Relaxed structures from a DFT study of an N vacancy near the interface of Al2O3 on GaN(0001)

They can include metastable forms and reference structures, such as a clean host or a free molecule. Learned potentials proposed many of the starting structures, and made any amorphous part.

A reaction's end (Al52Ga75H6N74O79, charge +1), relaxed in r2SCAN:
286
Lattice="11.4785 0 0 -0.4415 11.47 0 -0.3313 -0.3754 23.6772" pbc="T T T"
N 7.881 5.497 0.033
N 0.807 10.091 0.04
N 8.756 2.464 0.109
N 2.537 4.012 0.083
N 10.971 4.79 0.126
N 4.782 6.257 0.13
N 6.983 8.559 0.143
N 6.558 0.189 0.221
N 0.351 1.69 0.199
N 1.708 7.07 0.247
N 3.931 9.394 0.153
N 10.062 7.834 0.296
N 9.171 10.894 0.285
Ga 5.171 1.491 0.666
Ga 2.171 2.202 0.703
Ga 7.367 3.74 0.665
Ga 4.328 4.474 0.734
Ga 6.579 6.753 0.749
Ga 3.538 7.592 0.727
Ga 2.56 10.634 0.728
Ga 8.317 0.74 0.843
Ga 10.488 3.012 0.765
Ga 1.238 5.247 0.788
Ga 9.589 6.004 0.798
Ga 0.356 8.364 0.818
Ga 5.694 9.844 0.799
Ga 10.98 11.339 0.799
Ga 8.7 9.09 0.879
N 3.537 7.597 2.649
N 5.19 1.447 2.662
N 2.117 2.219 2.684
N 10.517 2.977 2.723
N 7.402 3.729 2.672
N 4.311 4.498 2.708
N 6.564 6.791 2.714
N 5.681 9.874 2.74
N 2.547 10.627 2.704
N 8.305 0.697 2.773
N 1.246 5.296 2.764
N 9.627 6.013 2.754
N 0.384 8.316 2.783
N 8.746 9.092 2.805
N 10.971 11.368 2.75
Ga 1.789 7.083 3.215
Ga 3.437 0.945 3.336
Ga 5.644 3.22 3.326
Ga 4.802 6.276 3.315
Ga 3.906 9.385 3.326
Ga 6.523 0.2 3.356
Ga 0.36 1.697 3.36
Ga 8.733 2.488 3.365
Ga 2.556 3.992 3.365
Ga 10.948 4.752 3.388
Ga 7.853 5.494 3.352
Ga 10.066 7.795 3.385
Ga 6.971 8.574 3.386
Ga 0.81 10.105 3.405
Ga 9.188 10.886 3.396
H 2.308 7.269 4.82
N 6.514 0.195 5.309
N 3.403 0.939 5.302
N 0.341 1.673 5.324
N 8.714 2.456 5.323
N 5.615 3.226 5.291
N 2.497 4.037 5.338
N 10.883 4.698 5.342
N 7.839 5.5 5.307
N 4.793 6.277 5.28
N 9.997 7.794 5.338
N 6.947 8.588 5.334
N 3.891 9.402 5.289
N 9.18 10.875 5.348
N 0.782 10.031 5.361
Ga 5.173 1.447 5.948
Ga 4.3 4.506 5.932
H 0.902 6.802 5.936
Ga 6.552 6.79 5.948
Ga 3.583 7.62 5.898
Ga 8.278 0.676 5.967
Ga 2.09 2.199 5.986
Ga 10.468 2.914 5.991
Ga 7.385 3.726 5.954
Ga 9.581 6 5.98
Ga 8.702 9.099 5.979
Ga 5.649 9.896 5.955
Ga 2.536 10.624 5.979
Ga 10.941 11.37 6.004
Ga 1.095 5.131 6.11
Ga 0.174 8.351 6.101
N 3.374 7.556 7.822
N 8.274 0.655 7.918
N 5.158 1.443 7.893
N 2.08 2.19 7.941
N 10.495 2.935 7.949
N 7.397 3.729 7.903
N 4.293 4.503 7.87
N 9.587 6.01 7.928
N 6.518 6.808 7.889
N 8.742 9.082 7.927
N 5.608 9.872 7.899
N 2.511 10.62 7.921
N -0.09 -0.105 7.955
N 1.185 5.215 8.034
N 0.304 8.321 8.007
Ga 5.619 3.224 8.51
Ga 4.742 6.291 8.479
Ga 6.953 8.611 8.524
Ga 3.838 9.354 8.53
Ga 6.491 0.195 8.563
Ga 3.411 0.922 8.59
Ga 0.331 1.66 8.645
Ga 8.713 2.435 8.556
Ga 2.569 3.951 8.579
Ga 10.854 4.723 8.629
Ga 7.814 5.517 8.569
Ga 1.641 7.039 8.582
Ga 10.016 7.773 8.63
Ga 0.775 10.094 8.649
Ga 9.175 10.871 8.592
N 5.616 3.248 10.433
N 4.756 6.321 10.396
N 6.968 8.663 10.45
N 6.466 0.244 10.505
N 3.385 0.916 10.541
N 8.723 2.441 10.49
N 2.591 3.964 10.525
N 7.792 5.529 10.527
N 3.832 9.36 10.464
N 9.2 10.879 10.534
N 0.331 1.628 10.635
N 10.85 4.734 10.585
N 1.68 7.021 10.555
N 10.043 7.743 10.566
N 0.786 10.015 10.596
Ga 1.208 5.206 11.015
Ga 7.376 3.711 11.059
Ga 4.367 4.555 11.078
Ga 6.487 6.867 11.077
Ga 3.469 7.58 11.096
Ga 8.748 9.108 11.114
Ga 5.609 9.917 11.065
Ga 8.258 0.658 11.19
Ga 5.129 1.518 11.18
Ga 2.11 2.2 11.219
Ga 10.457 2.913 11.167
Ga 2.526 10.603 11.215
Ga 9.509 6.012 11.303
Ga 0.321 8.23 11.265
Ga -0.53 11.265 11.318
H 8.282 0.591 12.723
O 1.104 5.029 12.844
O 6.568 7.393 12.836
O 7.312 3.365 12.879
O 4.781 4.79 12.909
O 3.868 7.504 12.891
O 9.059 8.962 12.935
O 5.304 10 12.874
O 4.768 1.951 12.951
O 1.826 2.448 13.05
O 10.39 3 13.094
O 9.015 6.129 13.148
O -0.265 10.706 13.105
O 2.543 10.831 13.089
O 0.217 7.849 13.164
Al 8.123 7.671 13.676
Al 5.603 3.317 13.75
Al 0.509 3.591 13.803
Al 5.279 8.391 13.814
Al 8.721 2.907 13.9
Al 4.025 6.064 13.925
Al 0.839 6.38 13.947
Al 4.146 10.911 13.953
Al 10.558 9.195 14.086
Al 1.125 11.134 14.308
Al 2.856 2.4 14.519
O 8.658 1.332 14.753
O -0.289 5.233 14.832
O 2.426 6.2 14.768
Al 9.339 5.741 14.926
O 6.956 8.628 14.86
O 5.548 0.474 15.009
O 4.12 3.618 14.989
O 4.239 9.429 14.978
O 5.076 6.864 15.066
O 9.65 7.629 15.107
O 3.066 0.737 15.203
O 0.426 0.782 15.184
O 6.653 2.983 15.229
O 8.976 4.023 15.194
O 0.711 9.619 15.232
O 9.44 10.247 15.227
Al 10.149 0.503 15.376
O 1.37 3.145 15.362
Al 7.032 1.178 15.595
O 7.527 5.95 15.652
Al 7.955 9.646 15.95
Al 6.496 7.323 16.133
Al 7.461 4.228 16.295
Al 4.512 0.847 16.499
Al 2.425 6.501 16.515
Al 0.63 1.983 16.637
Al -0.155 5.076 16.637
O 7.258 11.103 16.567
Al 4.347 3.975 16.722
Al 4.071 9.168 16.669
O 10.331 1.451 16.844
O 0.746 6.512 16.901
O 2.591 8.223 16.858
Al 0.979 9.102 16.892
O 9.731 5.833 16.963
Al 9.621 7.62 17.028
O 7.968 8.277 17.088
O 6.152 1.451 17.21
O 3.816 2.376 17.264
O 5.923 4.536 17.37
O 3.235 5.224 17.421
O 5.326 8.061 17.356
O 10.77 8.912 17.438
O -0.003 3.565 17.511
O 3.983 10.764 17.464
O 8.505 3.827 17.778
Al 9.561 2.467 18.031
Al 7.15 0.382 18.085
O 1.521 1.407 18.119
O 1.561 9.864 18.475
Al 9.066 5.368 18.698
O 8.498 1.198 18.768
Al 3.287 2.324 18.947
O 9.703 7.229 19.007
Al 5.079 7.686 19.071
Al 10.278 9.317 19.117
Al 1.539 -0.012 19.207
Al 5.897 4.639 19.2
O 5.913 10.805 19.255
O -0.621 11.032 19.311
Al 0.314 3.477 19.386
O 2.136 3.685 19.35
Al 2.929 5.327 19.371
O 4.653 6.019 19.441
O 3.756 8.826 19.442
O 8.691 10.133 19.362
Al 4.099 10.671 19.359
O 10.569 2.206 19.505
O 10.711 4.966 19.46
O 1.678 6.652 19.459
O 3.394 0.617 19.601
Al 1.948 8.455 19.647
Al 9.87 0.511 19.682
O 4.808 3.271 19.662
O 7.542 5.216 19.704
Al -0.189 6.675 19.817
O 6.513 8.101 19.935
Al 7.12 9.697 19.864
O 0.119 8.513 20.082
O 1.586 -0.271 21.144
O 6.741 2.08 21.345
O 0.545 3.623 21.317
O 3.047 5.141 21.3
O 3.991 10.648 21.319
O 9.337 0.636 21.418
Al 5.247 2.936 21.538
O 5.823 4.761 21.516
O 2.048 8.66 21.47
O 3.415 2.294 21.564
O 8.974 3.859 21.581
Al 7.617 5.132 21.637
O 10.802 6.325 21.566
O 7.25 9.766 21.637
Al 3.171 0.47 21.672
O 8.036 6.922 21.728
O 4.846 7.65 21.737
O 10.037 9.267 21.75
Al 0.483 9.598 21.759
Al 8.358 2.135 21.893
Al 2.244 3.647 21.862
Al 10.619 4.524 21.91
Al 4.499 5.896 21.939
Al 6.648 8.074 21.878
Al 3.683 9.021 21.974
Al 9.642 7.53 22.142
Al 8.775 10.483 22.14
H 6.261 -0.205 22.876
H 0 1.29 22.854
H 1.343 6.711 22.903
N 5.274 2.869 23.649
N 3.101 0.522 23.655

A reaction's end (Al52Ga75H6N74O79, charge +1), relaxed in HSE06:
286
Lattice="11.4785 0 0 -0.4415 11.47 0 -0.3313 -0.3754 23.6772" pbc="T T T"
N 7.857 5.498 0.041
N 0.793 10.103 0.026
N 8.734 2.458 0.114
N 2.53 3.996 0.051
N 10.931 4.779 0.082
N 4.758 6.263 0.147
N 6.54 0.181 0.236
N 0.333 1.691 0.194
N 6.961 8.558 0.154
N 3.913 9.389 0.157
N 1.682 7.067 0.26
N 10.033 7.834 0.28
N 9.155 10.891 0.283
Ga 5.159 1.49 0.67
Ga 2.157 2.192 0.687
Ga 7.349 3.74 0.669
Ga 4.306 4.474 0.736
Ga 1.202 5.205 0.714
Ga 3.521 7.598 0.739
Ga 2.548 10.635 0.727
Ga 10.466 3.009 0.758
Ga 9.573 6.001 0.783
Ga 6.56 6.753 0.76
Ga 0.314 8.387 0.776
Ga 5.673 9.839 0.817
Ga 10.962 11.345 0.796
Ga 8.3 0.734 0.851
Ga 8.681 9.088 0.881
N 5.182 1.45 2.667
N 2.106 2.201 2.668
N 10.499 2.971 2.718
N 7.39 3.733 2.677
N 4.291 4.507 2.714
N 1.196 5.237 2.67
N 9.611 6.016 2.743
N 6.534 6.796 2.729
N 3.467 7.598 2.687
N 0.344 8.344 2.743
N 2.542 10.627 2.7
N 10.959 11.368 2.742
N 8.292 0.692 2.779
N 8.733 9.089 2.808
N 5.654 9.862 2.76
Ga 1.679 7.044 2.982
Ga 3.432 0.942 3.339
Ga 5.633 3.225 3.33
Ga 2.532 3.963 3.346
Ga 4.778 6.291 3.345
Ga 6.51 0.195 3.365
Ga 0.348 1.693 3.358
Ga 8.721 2.486 3.367
Ga 10.926 4.746 3.373
Ga 7.838 5.5 3.355
Ga 10.054 7.794 3.396
Ga 6.964 8.577 3.404
Ga 3.876 9.378 3.358
Ga 0.807 10.12 3.409
Ga 9.182 10.884 3.399
H 2.825 5.92 4.25
H 2.369 6.356 4.69
N 6.518 0.189 5.316
N 3.42 0.942 5.301
N 0.347 1.676 5.319
N 8.735 2.472 5.325
N 5.628 3.24 5.294
N 2.504 3.998 5.335
N 10.939 4.747 5.335
N 7.845 5.522 5.31
N 4.742 6.326 5.325
N 10.11 7.793 5.342
N 6.985 8.591 5.348
N 3.869 9.365 5.317
N 0.801 10.063 5.348
N 9.193 10.876 5.346
Ga 4.304 4.511 5.939
Ga 8.294 0.678 5.963
Ga 5.185 1.455 5.952
Ga 2.095 2.191 5.988
Ga 10.501 2.94 5.984
Ga 7.401 3.741 5.953
Ga 9.606 6.025 5.974
Ga 6.54 6.806 5.962
Ga 3.483 7.632 6.046
Ga 0.441 8.23 5.999
Ga 8.777 9.085 5.979
Ga 5.658 9.88 5.963
Ga 2.544 10.637 5.982
Ga -0.52 11.358 5.999
Ga 1.162 5.198 6.095
N 8.299 0.666 7.913
N 5.176 1.451 7.895
N 2.097 2.199 7.943
N 10.522 2.949 7.941
N 7.415 3.74 7.9
N 4.31 4.514 7.877
N 9.611 6.016 7.92
N 6.544 6.814 7.9
N 8.775 9.084 7.924
N 5.636 9.88 7.906
N 2.539 10.628 7.926
N -0.066 -0.102 7.95
N 1.213 5.252 8.015
N 3.433 7.578 7.951
N 0.359 8.304 7.957
Ga 8.737 2.449 8.543
Ga 5.638 3.233 8.508
Ga 4.784 6.29 8.516
Ga 6.987 8.617 8.523
Ga 6.517 0.205 8.558
Ga 3.426 0.931 8.593
Ga 0.35 1.663 8.641
Ga 2.584 3.964 8.575
Ga 10.883 4.738 8.615
Ga 7.845 5.526 8.566
Ga 1.675 7.059 8.618
Ga 10.072 7.784 8.595
Ga 3.874 9.385 8.57
Ga 0.796 10.08 8.624
Ga 9.201 10.875 8.583
N 5.635 3.257 10.429
N 4.789 6.318 10.428
N 6.492 0.249 10.501
N 3.401 0.927 10.543
N 8.744 2.457 10.474
N 2.606 3.974 10.523
N 7.819 5.533 10.523
N 10.076 7.75 10.545
N 6.996 8.668 10.45
N 3.86 9.38 10.497
N 9.225 10.885 10.526
N 0.349 1.635 10.632
N 10.876 4.741 10.572
N 1.705 7.027 10.584
N 0.809 10.016 10.585
Ga 1.227 5.213 11.024
Ga 7.395 3.718 11.056
Ga 4.385 4.554 11.089
Ga 6.522 6.872 11.082
Ga 3.5 7.589 11.101
Ga 8.781 9.109 11.099
Ga 5.643 9.926 11.072
Ga 8.287 0.673 11.17
Ga 5.154 1.523 11.168
Ga 2.126 2.21 11.22
Ga 10.474 2.923 11.158
Ga 2.542 10.617 11.223
Ga 9.535 6.022 11.288
Ga 0.342 8.237 11.27
Ga -0.505 11.269 11.305
H 8.328 0.635 12.709
O 1.096 5.032 12.849
O 6.601 7.397 12.839
O 4.803 1.941 12.934
O 7.317 3.371 12.874
O 4.772 4.778 12.928
O 3.9 7.511 12.895
O 9.089 8.967 12.926
O 5.343 9.998 12.883
O 1.834 2.46 13.054
O 10.391 3.005 13.087
O 9.037 6.139 13.14
O -0.236 10.715 13.1
O 2.564 10.841 13.103
O 0.232 7.855 13.172
Al 5.602 3.304 13.749
Al 8.156 7.682 13.674
Al 0.503 3.594 13.798
Al 5.311 8.386 13.814
Al 8.718 2.905 13.894
Al 4.042 6.076 13.924
Al 4.173 10.89 13.943
Al 0.841 6.381 13.952
Al 10.581 9.214 14.077
Al 1.135 11.144 14.323
Al 2.83 2.404 14.543
O 8.652 1.331 14.752
O -0.291 5.237 14.831
O 2.439 6.201 14.76
Al 9.338 5.739 14.919
O 6.976 8.625 14.858
O 5.527 0.477 15.009
O 4.117 3.586 15.003
O 4.263 9.422 14.976
O 5.094 6.867 15.066
O 9.64 7.625 15.109
O 0.418 0.785 15.192
O 3.036 0.752 15.23
O 6.656 2.98 15.224
O 8.97 4.025 15.185
O 0.71 9.625 15.238
O 9.45 10.254 15.221
Al 10.145 0.511 15.375
O 1.347 3.151 15.364
Al 7.02 1.174 15.586
O 7.534 5.949 15.673
Al 7.971 9.644 15.942
Al 6.509 7.329 16.131
Al 7.46 4.226 16.29
Al 4.497 0.843 16.497
Al 2.431 6.497 16.506
Al 0.62 1.988 16.644
Al -0.15 5.079 16.63
O 7.256 11.096 16.55
Al 4.341 3.958 16.73
Al 4.077 9.161 16.663
O 10.322 1.474 16.836
O 0.75 6.523 16.874
O 2.596 8.219 16.851
Al 0.973 9.078 16.888
O 9.739 5.825 16.973
Al 9.614 7.608 17.024
O 7.972 8.283 17.089
O 6.145 1.437 17.2
O 3.81 2.367 17.288
O 5.915 4.521 17.369
O 3.225 5.215 17.421
O 5.329 8.058 17.357
O 10.764 8.896 17.441
O 0.015 3.583 17.522
O 3.977 10.755 17.46
O 8.499 3.825 17.777
Al 9.536 2.455 18.034
Al 7.139 0.36 18.067
O 1.496 1.415 18.138
O 1.546 9.852 18.472
Al 9.059 5.358 18.702
O 8.486 1.175 18.757
Al 3.295 2.322 18.973
O 9.695 7.212 19.011
Al 5.068 7.684 19.069
Al 10.272 9.314 19.114
Al 1.528 -0.019 19.202
Al 5.887 4.639 19.191
O 5.904 10.792 19.246
O -0.634 11.028 19.311
Al 0.308 3.459 19.378
O 2.137 3.679 19.378
Al 2.922 5.327 19.37
O 4.644 6.017 19.432
O 3.741 8.817 19.441
O 8.684 10.121 19.378
Al 4.087 10.658 19.351
O 10.546 2.201 19.499
O 10.69 4.948 19.494
O 1.66 6.646 19.454
O 3.386 0.603 19.594
Al 1.933 8.45 19.646
Al 9.855 0.503 19.683
O 4.806 3.276 19.671
O 7.526 5.21 19.704
Al -0.204 6.669 19.82
O 6.49 8.104 19.947
Al 7.109 9.693 19.872
O 0.105 8.509 20.085
O 1.579 -0.277 21.134
O 0.529 3.607 21.309
O 3.038 5.145 21.3
O 3.978 10.636 21.314
O 9.315 0.633 21.417
O 6.718 2.074 21.358
O 3.411 2.281 21.544
Al 5.235 2.939 21.546
O 5.804 4.764 21.531
O 2.032 8.654 21.468
O 8.938 3.85 21.574
Al 7.593 5.128 21.64
O 10.782 6.327 21.564
O 7.236 9.76 21.643
Al 3.163 0.458 21.664
O 8.009 6.917 21.729
O 4.827 7.644 21.746
Al 0.47 9.6 21.747
Al 2.236 3.637 21.825
O 10.024 9.265 21.75
Al 8.332 2.13 21.901
Al 10.588 4.516 21.859
Al 6.626 8.072 21.887
Al 4.483 5.894 21.954
Al 3.665 9.015 21.973
Al 9.615 7.529 22.127
Al 8.76 10.479 22.138
H 6.244 -0.221 22.894
H -0.023 1.294 22.852
H 1.338 6.728 22.917
N 3.093 0.517 23.648
N 5.255 2.87 23.659

A reaction's end (Al52Ga75H6N74O79, charge +1), relaxed in HSE06:
286
Lattice="11.4785 0 0 -0.4415 11.47 0 -0.3313 -0.3754 23.6772" pbc="T T T"
N 7.882 5.499 0.038
N 0.807 10.093 0.042
N 8.758 2.464 0.115
N 2.538 4.012 0.081
N 10.972 4.791 0.126
N 4.782 6.26 0.131
N 6.982 8.562 0.145
N 6.558 0.19 0.227
N 0.352 1.691 0.205
N 3.93 9.396 0.151
N 1.708 7.072 0.254
N 10.063 7.835 0.295
N 9.172 10.895 0.282
Ga 5.172 1.492 0.667
Ga 2.172 2.204 0.704
Ga 7.368 3.742 0.665
Ga 4.327 4.477 0.733
Ga 6.58 6.755 0.748
Ga 3.539 7.595 0.728
Ga 2.56 10.636 0.726
Ga 8.318 0.739 0.845
Ga 10.49 3.014 0.768
Ga 1.24 5.247 0.787
Ga 9.592 6.005 0.796
Ga 0.355 8.366 0.819
Ga 5.693 9.845 0.8
Ga 10.98 11.341 0.8
Ga 8.701 9.091 0.876
N 5.191 1.449 2.664
N 2.119 2.221 2.686
N 10.518 2.98 2.725
N 7.403 3.732 2.674
N 4.311 4.501 2.708
N 6.564 6.793 2.714
N 3.538 7.599 2.651
N 5.681 9.875 2.741
N 2.548 10.629 2.704
N 8.307 0.698 2.775
N 1.248 5.296 2.763
N 9.63 6.015 2.753
N 0.384 8.319 2.784
N 8.747 9.094 2.803
N 10.972 11.37 2.752
Ga 1.789 7.084 3.205
Ga 3.438 0.946 3.337
Ga 5.644 3.222 3.325
Ga 4.803 6.278 3.315
Ga 3.906 9.386 3.327
Ga 6.524 0.201 3.356
Ga 0.362 1.699 3.36
Ga 8.735 2.49 3.364
Ga 2.557 3.994 3.365
Ga 10.95 4.755 3.388
Ga 7.855 5.497 3.35
Ga 10.067 7.797 3.384
Ga 6.972 8.576 3.385
Ga 0.812 10.107 3.405
Ga 9.19 10.887 3.396
H 2.305 7.271 4.819
N 6.516 0.197 5.309
N 3.405 0.94 5.302
N 0.344 1.676 5.324
N 8.716 2.458 5.323
N 5.617 3.229 5.29
N 2.499 4.039 5.338
N 10.887 4.702 5.342
N 7.842 5.503 5.306
N 4.794 6.28 5.28
N 10 7.798 5.338
N 6.948 8.59 5.333
N 3.893 9.404 5.29
N 9.183 10.877 5.349
N 0.784 10.035 5.361
Ga 5.175 1.45 5.947
Ga 4.302 4.509 5.932
H 0.912 6.807 5.941
Ga 6.555 6.791 5.946
Ga 3.591 7.624 5.9
Ga 11.385 -0.096 6.004
Ga 8.28 0.679 5.965
Ga 2.093 2.201 5.985
Ga 10.47 2.918 5.988
Ga 7.387 3.729 5.951
Ga 9.585 6.004 5.979
Ga 8.703 9.101 5.977
Ga 5.651 9.898 5.953
Ga 2.539 10.626 5.979
Ga 1.098 5.127 6.113
Ga 0.173 8.36 6.103
N 3.377 7.558 7.822
N 8.277 0.658 7.915
N 5.16 1.446 7.892
N 2.083 2.193 7.941
N 10.498 2.938 7.947
N 7.398 3.733 7.899
N 4.293 4.506 7.869
N 9.59 6.013 7.928
N 6.52 6.811 7.887
N 8.744 9.084 7.925
N 5.61 9.874 7.896
N 2.514 10.623 7.921
N -0.087 -0.102 7.954
N 1.188 5.218 8.034
N 0.306 8.325 8.007
Ga 8.715 2.44 8.55
Ga 5.621 3.228 8.506
Ga 4.745 6.292 8.479
Ga 6.956 8.613 8.521
Ga 3.84 9.357 8.529
Ga 6.494 0.197 8.558
Ga 3.412 0.925 8.59
Ga 0.333 1.664 8.645
Ga 2.57 3.954 8.581
Ga 10.856 4.726 8.628
Ga 7.817 5.52 8.566
Ga 1.643 7.042 8.58
Ga 10.018 7.776 8.628
Ga 0.777 10.097 8.649
Ga 9.178 10.873 8.588
N 5.618 3.254 10.427
N 4.76 6.322 10.397
N 6.972 8.666 10.446
N 6.469 0.244 10.499
N 3.385 0.921 10.54
N 8.725 2.449 10.481
N 2.592 3.968 10.526
N 7.794 5.531 10.523
N 3.833 9.363 10.463
N 9.205 10.881 10.531
N 0.333 1.632 10.636
N 10.851 4.737 10.583
N 1.683 7.024 10.553
N 10.046 7.746 10.563
N 0.791 10.017 10.597
Ga 1.209 5.209 11.016
Ga 7.377 3.714 11.056
Ga 4.369 4.556 11.08
Ga 6.493 6.872 11.072
Ga 3.473 7.582 11.091
Ga 8.753 9.11 11.11
Ga 5.611 9.918 11.06
Ga 8.262 0.666 11.176
Ga 5.135 1.521 11.17
Ga 2.112 2.205 11.223
Ga 10.457 2.917 11.166
Ga 2.53 10.609 11.217
Ga 9.509 6.015 11.299
Ga 0.324 8.231 11.265
Ga -0.525 11.267 11.314
H 8.295 0.62 12.714
O 1.092 5.033 12.844
O 6.579 7.398 12.831
O 4.788 1.945 12.936
O 7.309 3.371 12.875
O 4.766 4.782 12.917
O 3.878 7.503 12.884
O 9.068 8.963 12.931
O 5.308 9.994 12.87
O 1.827 2.459 13.056
O 10.384 3.004 13.092
O 9.018 6.136 13.147
O -0.255 10.709 13.103
O 2.55 10.837 13.095
O 0.223 7.85 13.165
Al 5.597 3.307 13.749
Al 8.133 7.676 13.674
Al 0.499 3.595 13.801
Al 5.29 8.386 13.81
Al 8.71 2.908 13.899
Al 4.029 6.071 13.922
Al 4.155 10.897 13.947
Al 0.835 6.38 13.95
Al 10.565 9.203 14.082
Al 1.125 11.138 14.315
Al 2.833 2.404 14.54
O 8.654 1.332 14.75
O -0.293 5.235 14.831
O 2.429 6.201 14.764
Al 9.334 5.744 14.927
O 6.965 8.626 14.855
O 5.533 0.474 15.006
O 4.117 3.597 15
O 4.25 9.424 14.977
O 5.084 6.869 15.057
O 9.644 7.629 15.108
O 3.046 0.746 15.218
O 0.418 0.784 15.184
O 6.656 2.981 15.223
O 8.97 4.027 15.189
O 0.708 9.624 15.236
O 9.445 10.25 15.221
Al 10.144 0.506 15.374
O 1.349 3.149 15.366
Al 7.024 1.173 15.587
O 7.526 5.95 15.665
Al 7.965 9.642 15.941
Al 6.501 7.328 16.127
Al 7.462 4.226 16.295
Al 4.505 0.843 16.497
Al 2.424 6.493 16.513
Al 0.621 1.978 16.641
Al -0.159 5.068 16.633
O 7.26 11.098 16.552
Al 4.35 3.963 16.73
Al 4.07 9.16 16.665
O 10.327 1.451 16.841
O 0.75 6.497 16.896
O 2.587 8.219 16.851
Al 0.976 9.097 16.891
O 9.732 5.83 16.962
Al 9.617 7.614 17.029
O 7.969 8.28 17.084
O 6.151 1.437 17.2
O 3.818 2.369 17.28
O 5.924 4.522 17.376
O 3.239 5.221 17.421
O 5.325 8.055 17.355
O 10.77 8.902 17.44
O -0.012 3.562 17.515
O 3.979 10.757 17.461
O 8.508 3.825 17.777
Al 9.563 2.465 18.029
Al 7.153 0.37 18.071
O 1.507 1.408 18.127
O 1.554 9.859 18.474
Al 9.069 5.361 18.699
O 8.499 1.187 18.756
Al 3.295 2.327 18.964
O 9.703 7.217 19.003
Al 5.076 7.688 19.072
Al 10.282 9.317 19.118
Al 1.537 -0.014 19.207
Al 5.898 4.639 19.203
O 5.913 10.8 19.246
O -0.624 11.031 19.317
Al 0.313 3.469 19.385
O 2.137 3.683 19.357
Al 2.931 5.326 19.372
O 4.654 6.02 19.44
O 3.751 8.824 19.44
O 8.694 10.127 19.374
Al 4.096 10.667 19.353
O 10.561 2.204 19.506
O 10.711 4.96 19.465
O 1.677 6.651 19.459
O 3.39 0.613 19.598
Al 1.942 8.454 19.648
Al 9.865 0.509 19.682
O 4.809 3.276 19.672
O 7.544 5.208 19.707
Al -0.192 6.67 19.814
O 6.505 8.108 19.941
Al 7.12 9.699 19.868
O 0.115 8.508 20.084
O 1.587 -0.274 21.143
O 0.546 3.622 21.317
O 3.051 5.14 21.3
O 3.987 10.646 21.313
O 9.33 0.636 21.417
O 6.743 2.095 21.356
Al 5.249 2.943 21.547
O 5.824 4.767 21.52
O 2.044 8.66 21.468
O 3.416 2.291 21.559
O 8.975 3.861 21.59
Al 7.618 5.131 21.64
O 10.796 6.324 21.563
O 7.251 9.764 21.639
Al 3.169 0.467 21.67
O 8.033 6.923 21.73
O 4.843 7.651 21.739
O 10.04 9.265 21.755
Al 0.484 9.599 21.76
Al 8.358 2.139 21.901
Al 2.246 3.647 21.857
Al 10.619 4.524 21.907
Al 4.5 5.897 21.941
Al 6.646 8.074 21.881
Al 3.679 9.022 21.969
Al 9.64 7.529 22.141
Al 8.776 10.481 22.136
H 6.263 -0.205 22.884
H 0 1.293 22.863
H 1.342 6.714 22.912
N 3.102 0.524 23.656
N 5.273 2.871 23.655
